Relaxed structures: ScAgSe2

In ScAgSe2, one Se atom in 14 (6-fold site) was replaced by S, As or Te. All runs used one cell of 28 atoms, in which the atoms and the lattice relaxed.

ScAgSe2 (R3m), relaxed in r2SCAN:
{"group": "R3m", "cell": {"a": 3.924, "c": 21.397}, "sites": [["Ag", "3a", 0, 0, 0.9988], ["Sc", "3a", 0, 0, 0.1469], ["Se", "3a", 0, 0, 0.4058], ["Se", "3a", 0, 0, 0.88]]}

S substituting for Se (6-fold site) in ScAgSe2 (R3m), 1 in 14, relaxed in r2SCAN:
{"group": "R3", "cell": {"a": 10.33, "c": 21.364}, "sites": [["Ag", "3a", 0, 0, 0.8588], ["Ag", "9b", 0.04, 0.8406, 0.5254], ["Ag", "9b", 0.1442, 0.428, 0.8579], ["S", "3a", 0, 0, 0.4418], ["Sc", "3a", 0, 0, 0.7122], ["Sc", "9b", 0.0477, 0.8102, 0.3762], ["Sc", "9b", 0.143, 0.4283, 0.7114], ["Se", "3a", 0, 0, 0.978], ["Se", "9b", 0.0477, 0.8105, 0.6435], ["Se", "9b", 0.0496, 0.8069, 0.1192], ["Se", "9b", 0.1412, 0.4266, 0.9766], ["Se", "9b", 0.1436, 0.4246, 0.4528]]}

S substituting for Se (6-fold site) in ScAgSe2 (R3m), 1 in 14, relaxed in PBEsol:
{"group": "R3", "cell": {"a": 10.209, "c": 21.012}, "sites": [["Ag", "3a", 0, 0, 0.858], ["Ag", "9b", 0.0392, 0.844, 0.5242], ["Ag", "9b", 0.1434, 0.4276, 0.8568], ["S", "3a", 0, 0, 0.4406], ["Sc", "3a", 0, 0, 0.7131], ["Sc", "9b", 0.0477, 0.8095, 0.3761], ["Sc", "9b", 0.1431, 0.4282, 0.7121], ["Se", "3a", 0, 0, 0.9776], ["Se", "9b", 0.0485, 0.8115, 0.6427], ["Se", "9b", 0.0496, 0.8058, 0.121], ["Se", "9b", 0.1405, 0.4257, 0.9758], ["Se", "9b", 0.1444, 0.4237, 0.4546]]}

S substituting for Se (6-fold site) in ScAgSe2 (R3m), 1 in 14, relaxed in HSE06:
{"group": "R3", "cell": {"a": 10.355, "c": 21.433}, "sites": [["Ag", "3a", 0, 0, 0.5697], ["Ag", "9b", 0.0504, 0.2386, 0.2368], ["Ag", "9b", 0.1597, 0.7098, 0.5704], ["S", "3a", 0, 0, 0.9843], ["Sc", "3a", 0, 0, 0.7174], ["Sc", "9b", 0.049, 0.239, 0.3845], ["Sc", "9b", 0.1455, 0.7139, 0.7181], ["Se", "3a", 0, 0, 0.4504], ["Se", "9b", 0.0479, 0.2395, 0.1179], ["Se", "9b", 0.0503, 0.2407, 0.6435], ["Se", "9b", 0.1418, 0.7164, 0.9772], ["Se", "9b", 0.1422, 0.7126, 0.4511]]}

As substituting for Se (6-fold site) in ScAgSe2 (R3m), 1 in 14, relaxed in r2SCAN:
{"group": "R3", "cell": {"a": 10.351, "c": 21.45}, "sites": [["Ag", "3a", 0, 0, 0.4297], ["Ag", "9b", 0.0408, 0.8458, 0.0976], ["Ag", "9b", 0.1401, 0.4271, 0.4292], ["As", "3a", 0, 0, 0.0159], ["Sc", "3a", 0, 0, 0.2826], ["Sc", "9b", 0.0478, 0.8078, 0.9473], ["Sc", "9b", 0.1429, 0.4298, 0.2829], ["Se", "3a", 0, 0, 0.5487], ["Se", "9b", 0.0473, 0.8075, 0.6906], ["Se", "9b", 0.0511, 0.8117, 0.215], ["Se", "9b", 0.141, 0.4266, 0.5478], ["Se", "9b", 0.1443, 0.4269, 0.0237]]}

As substituting for Se (6-fold site) in ScAgSe2 (R3m), 1 in 14, relaxed in PBEsol:
{"group": "R3", "cell": {"a": 10.226, "c": 21.112}, "sites": [["Ag", "3a", 0, 0, 0.4289], ["Ag", "9b", 0.0404, 0.8409, 0.096], ["Ag", "9b", 0.1396, 0.4265, 0.4283], ["As", "3a", 0, 0, 0.016], ["Sc", "3a", 0, 0, 0.2833], ["Sc", "9b", 0.0476, 0.8074, 0.9474], ["Sc", "9b", 0.1431, 0.4294, 0.2836], ["Se", "3a", 0, 0, 0.5481], ["Se", "9b", 0.0472, 0.8069, 0.6925], ["Se", "9b", 0.0516, 0.8124, 0.2142], ["Se", "9b", 0.1406, 0.426, 0.547], ["Se", "9b", 0.1449, 0.4265, 0.0254]]}

As substituting for Se (6-fold site) in ScAgSe2 (R3m), 1 in 14, relaxed in HSE06:
{"group": "R3", "cell": {"a": 10.382, "c": 21.464}, "sites": [["Ag", "3a", 0, 0, 0.2846], ["Ag", "9b", 0.0476, 0.2397, 0.9513], ["Ag", "9b", 0.1686, 0.708, 0.2843], ["As", "3a", 0, 0, 0.6954], ["Sc", "3a", 0, 0, 0.4323], ["Sc", "9b", 0.0473, 0.2375, 0.0987], ["Sc", "9b", 0.1422, 0.7142, 0.4329], ["Se", "3a", 0, 0, 0.1653], ["Se", "9b", 0.0477, 0.2393, 0.8322], ["Se", "9b", 0.0488, 0.2384, 0.3582], ["Se", "9b", 0.1423, 0.714, 0.6913], ["Se", "9b", 0.1437, 0.716, 0.1655]]}

Te substituting for Se (6-fold site) in ScAgSe2 (R3m), 1 in 14, relaxed in r2SCAN:
{"group": "R3", "cell": {"a": 10.454, "c": 21.416}, "sites": [["Ag", "3a", 0, 0, 0.4291], ["Ag", "9b", 0.054, 0.7889, 0.0967], ["Ag", "9b", 0.1416, 0.4278, 0.43], ["Sc", "3a", 0, 0, 0.2797], ["Sc", "9b", 0.048, 0.8055, 0.948], ["Sc", "9b", 0.1427, 0.4298, 0.2809], ["Se", "3a", 0, 0, 0.5478], ["Se", "9b", 0.0452, 0.8116, 0.6885], ["Se", "9b", 0.0501, 0.8098, 0.215], ["Se", "9b", 0.1431, 0.4329, 0.021], ["Se", "9b", 0.1445, 0.4307, 0.5493], ["Te", "3a", 0, 0, 0.0348]]}

Te substituting for Se (6-fold site) in ScAgSe2 (R3m), 1 in 14, relaxed in PBEsol:
{"group": "R3", "cell": {"a": 10.347, "c": 21.04}, "sites": [["Ag", "3a", 0, 0, 0.2864], ["Ag", "9b", 0.0476, 0.2392, 0.9522], ["Ag", "9b", 0.1231, 0.7209, 0.2854], ["Sc", "3a", 0, 0, 0.4342], ["Sc", "9b", 0.0459, 0.2366, 0.0996], ["Sc", "9b", 0.1389, 0.7146, 0.4326], ["Se", "3a", 0, 0, 0.1671], ["Se", "9b", 0.0432, 0.2337, 0.3587], ["Se", "9b", 0.047, 0.2357, 0.8324], ["Se", "9b", 0.1432, 0.717, 0.1665], ["Se", "9b", 0.1453, 0.7122, 0.691], ["Te", "3a", 0, 0, 0.6782]]}

Te substituting for Se (6-fold site) in ScAgSe2 (R3m), 1 in 14, relaxed in HSE06:
{"group": "R3", "cell": {"a": 10.473, "c": 21.489}, "sites": [["Ag", "3a", 0, 0, 0.2849], ["Ag", "9b", 0.0446, 0.2377, 0.9508], ["Ag", "9b", 0.1261, 0.7195, 0.284], ["Sc", "3a", 0, 0, 0.4342], ["Sc", "9b", 0.0456, 0.2366, 0.0999], ["Sc", "9b", 0.1383, 0.715, 0.4333], ["Se", "3a", 0, 0, 0.1659], ["Se", "9b", 0.0442, 0.2343, 0.3605], ["Se", "9b", 0.0472, 0.236, 0.8312], ["Se", "9b", 0.144, 0.7175, 0.1654], ["Se", "9b", 0.144, 0.7112, 0.6931], ["Te", "3a", 0, 0, 0.6816]]}
